Relaxed surfaces of CeSc3In4B8O24 (R-3)

Miller indices refer to the conventional cell with roughly a = 9.7 Å, c = 15.7 Å. A slab's termination, or an adsorbate's site, needn't be the most stable one. Unless it was free, the lattice is the bulk crystal's, which may come from another functional.

A (01-12) slab (16 B, 2 Ce, 8 In, 48 O and 6 Sc atoms, net moment 2 μB), relaxed in r2SCAN with the first 39 atoms held:
80
Lattice="7.6782 0 0 0 9.6851 0 0 0 25.996" pbc="T T F"
O 1.704 3.125 10.67
O 1.804 7.925 10.67
O 5.564 6.571 10.781
O 6.61 8.582 11.419
In 0.699 0 11.529
Ce 4.538 0 11.529
B 2.545 2.468 11.537
B 6.509 2.487 11.499
O 6.446 3.86 11.516
In 0.699 4.843 11.529
Sc 4.538 4.843 11.529
O 2.631 5.825 11.542
B 6.532 7.217 11.521
O 2.466 1.103 11.639
B 2.568 7.199 11.559
O 3.513 3.115 12.277
O 7.272 1.76 12.388
O 7.373 6.56 12.388
O 3.337 7.892 12.458
O 4.828 5.517 13.538
O 0.934 4.107 13.554
O 0.934 8.976 13.626
O 4.728 0.69 13.767
B 1.825 4.824 14.318
B 1.802 0 14.437
O 1.784 1.383 14.426
In 3.753 2.421 14.403
Sc 7.592 2.421 14.403
O 5.723 3.459 14.38
B 5.705 4.843 14.369
O 1.774 6.197 14.44
In 3.753 7.264 14.403
Sc 7.592 7.264 14.403
O 5.733 8.331 14.366
B 5.681 0.018 14.488
O 2.779 4.152 15.039
O 6.573 5.552 15.18
O 6.573 0.735 15.252
O 2.679 9.011 15.268
O 6.378 0.828 7.845
O 6.318 5.598 7.864
O 2.413 8.907 7.901
O 2.476 4.021 7.998
O 7.261 8.366 8.54
B 3.377 9.636 8.498
B 7.225 0.086 8.599
O 3.361 1.354 8.558
O 7.274 3.529 8.578
B 3.361 4.811 8.64
B 7.212 4.926 8.629
O 3.333 6.204 8.568
In 5.348 2.429 8.68
Sc 1.463 2.492 8.741
In 5.357 7.193 8.712
Sc 1.478 7.37 8.73
O 4.393 8.985 9.217
O 0.459 0.721 9.468
O 4.339 4.204 9.468
O 0.413 5.613 9.48
O 5.697 1.802 10.644
O 4.096 6.613 16.319
O 0.191 3.017 16.435
O 0.095 7.877 16.473
O 4.035 1.677 16.55
In 6.824 4.829 17.163
Sc 2.996 9.574 17.17
In 6.856 9.656 17.2
B 4.944 7.194 17.264
B 1.022 7.27 17.341
O 1.125 0.962 17.355
B 5.044 2.229 17.353
B 1.047 2.363 17.35
O 5.11 3.621 17.393
Ce 3.064 4.793 17.444
O 4.93 8.583 17.364
O 0.922 5.899 17.536
O 2.014 7.978 17.916
O 5.879 1.502 18.122
O 5.631 6.348 18.065
O 1.818 3.103 18.164

A (10-14) slab (24 B, 3 Ce, 12 In, 72 O and 9 Sc atoms, net moment 3 μB), relaxed in r2SCAN with the first 52 atoms held:
120
Lattice="9.6851 0 0 0 12.3594 0 0 0 27.4897" pbc="T T F"
O 1.354 0.258 11.937
B 4.843 0.25 11.964
O 6.226 0.267 11.952
B 9.667 0.353 12.03
In 0 3.36 12.006
In 4.843 3.36 12.006
B 0.018 6.368 11.983
B 4.843 6.47 12.049
Ce 0 9.54 12.006
Sc 4.843 9.54 12.006
O 3.459 6.453 12.061
O 8.331 6.462 12.075
O 0.735 5.33 12.532
O 4.168 11.515 12.475
O 5.552 5.397 12.558
O 8.995 11.691 12.651
O 6.571 9.859 13.235
O 3.082 3.754 13.35
O 7.968 3.791 13.256
O 1.793 9.963 13.465
O 5.945 2.609 13.61
B 2.356 2.646 13.734
B 7.311 2.675 13.72
O 0.982 2.639 13.798
Sc 2.421 5.745 13.792
Sc 7.264 5.745 13.792
B 2.487 8.844 13.85
O 3.86 8.852 13.785
In 2.421 11.925 13.792
In 7.264 11.925 13.792
B 7.217 8.816 13.863
O 8.582 8.881 13.974
O 3.05 1.528 14.119
O 1.76 7.737 14.234
O 7.957 1.631 14.348
O 6.56 7.7 14.327
O 5.533 12.159 14.932
O 8.976 6.094 15.025
O 4.107 6.16 15.052
O 0.674 12.335 15.109
B 0 5.02 15.534
O 1.383 5.037 15.522
O 6.197 5.028 15.508
Sc 0 1.951 15.577
Ce 4.843 1.951 15.577
B 4.824 5.123 15.601
In 0 8.13 15.577
In 4.843 8.13 15.577
B 4.861 11.138 15.553
B 0 11.24 15.62
O 3.488 11.232 15.646
O 8.302 11.223 15.632
O 5.199 2.948 7.896
O 4.68 9.401 7.86
B 4.797 8.132 8.344
B 4.76 1.775 8.389
Ce 4.783 5.081 8.447
O 5.978 7.419 8.509
O 3.45 1.473 8.624
O 3.669 7.31 8.567
O 5.701 0.722 8.747
In 4.825 11.175 8.795
O 2.019 5.226 9.57
O 6.658 5.17 9.81
O 3.011 11.414 9.786
O 7.808 11.444 9.859
O 1.089 10.07 10.134
B 2.484 4.134 10.213
B 2.402 10.228 10.207
B 7.245 10.262 10.164
Sc 7.214 0.956 10.326
Sc 2.509 1.091 10.299
O 3.879 4.091 10.343
B 7.356 4.051 10.299
In 2.479 7.175 10.276
In 7.148 7.165 10.28
O 5.861 10.203 10.35
O 8.683 4.088 10.356
O 7.95 9.09 10.39
O 6.588 2.942 10.674
O 1.777 3.03 10.684
O 3.203 9.207 10.748
O 0.654 7.362 11.268
O 8.981 1.365 11.4
O 4.156 1.329 11.462
O 5.48 7.567 11.529
O 9.034 3.964 16.134
O 5.557 10.093 16.099
O 4.163 4.087 16.185
O 0.693 10.183 16.188
O 3.121 8.558 16.841
O 1.681 2.275 16.868
O 7.917 8.487 16.919
O 6.61 2.424 17.114
O 8.694 1.27 17.161
O 1.037 7.415 17.194
In 2.407 4.292 17.309
In 7.188 4.408 17.333
O 5.875 7.295 17.269
B 2.36 7.461 17.26
Sc 7.203 10.433 17.287
Sc 2.463 10.584 17.297
B 2.322 1.161 17.421
O 3.714 1.248 17.446
B 7.388 1.285 17.367
B 7.294 7.332 17.356
O 1.76 -0.001 17.799
O 6.664 0.143 17.757
O 7.923 6.249 17.845
O 3.054 6.36 17.802
O 5.516 4.655 18.824
Sc 4.755 6.651 18.8
O 4.028 10.772 18.821
In 4.916 0.453 18.958
O 6.276 10.024 18.953
O 3.315 3.728 19.06
B 4.958 9.717 19.126
B 4.666 3.531 19.172
O 4.534 8.475 19.502
O 5.246 2.38 19.644
